Tetragonal Ta8Al2SiGe from first principles

Ta8Al2SiGe was modelled from Ta4AlSi (I422; itself a constructed crystal) by replacing 50% of the Si by Ge in an ordered pattern.

How was it computed?
Our DFT code relaxed the cell in r2SCAN, with our DFT code's soft PAW datasets, plane waves to 500 eV, Gaussian smearing of 0.1 eV. A copy was also relaxed with the hybrid HSE06 (our DFT code) and PBEsol (our DFT code).

Computing times, on virtual CPUs of a shared AMD EPYC server
Method | k-points | One run
r2SCAN (our DFT code) | 6×5×5 | 74 s on 1 CPU
PBEsol (our DFT code) | 6×5×5 | 35 s on 1 CPU
MS2 (VASP) | 6×5×5 | not given
r2SCAN-L (VASP) | 6×5×5 | not given
HSE06 (our DFT code) | 6×5×5 | 69 s on 6 CPUs
One run is the wall time to compute the 12-atom cell from scratch, at fixed geometry with those k-points, plus any analysis of its bands, orbitals and charges, which differs between methods.

HSE06 tends to make a metal's bands too wide and its moments too large, so a GGA is often nearer to measurement. The density of states is a broadened average over interpolated bands, and can be 20% or more from the value at the Fermi level itself.

Where are the atoms?
{"space_group": "P422 (No. 89)", "abc_angstrom": [6.27, 6.27, 5.089], "angles": [90, 90, 90], "sites": [["Al", "1a", 0, 0, 0], ["Al", "1d", 0.5, 0.5, 0.5], ["Ge", "1b", 0, 0, 0.5], ["Si", "1c", 0.5, 0.5, 0], ["Ta", "8p", 0.3438, 0.1629, 0.2472]]}

What does the calculation predict?
Formation energy (eV/atom): r2SCAN gives −0.368, HSE06 gives −0.422, PBEsol gives −0.332
Volume per atom (Å³): r2SCAN gives 16.67, HSE06 gives 16.66, PBEsol gives 16.45
Bulk modulus (GPa): HSE06 gives 210, PBEsol gives 205
Density of states within 0.4 eV of E_F (states/eV per atom): r2SCAN gives 0.57, HSE06 gives 0.45, PBEsol gives 0.62
Shear modulus (GPa): HSE06 gives 126, PBEsol gives 120

It has no band gap in r2SCAN, and the states at the Fermi level are mainly Ta d. It has none in HSE06 either.

What is known of its stability?
At 0 K, r2SCAN finds no imaginary vibration at the zone centre. Its r2SCAN energy of mixing from Ta4AlSi and Ta4AlGe in the I422 structure is −3 meV/atom.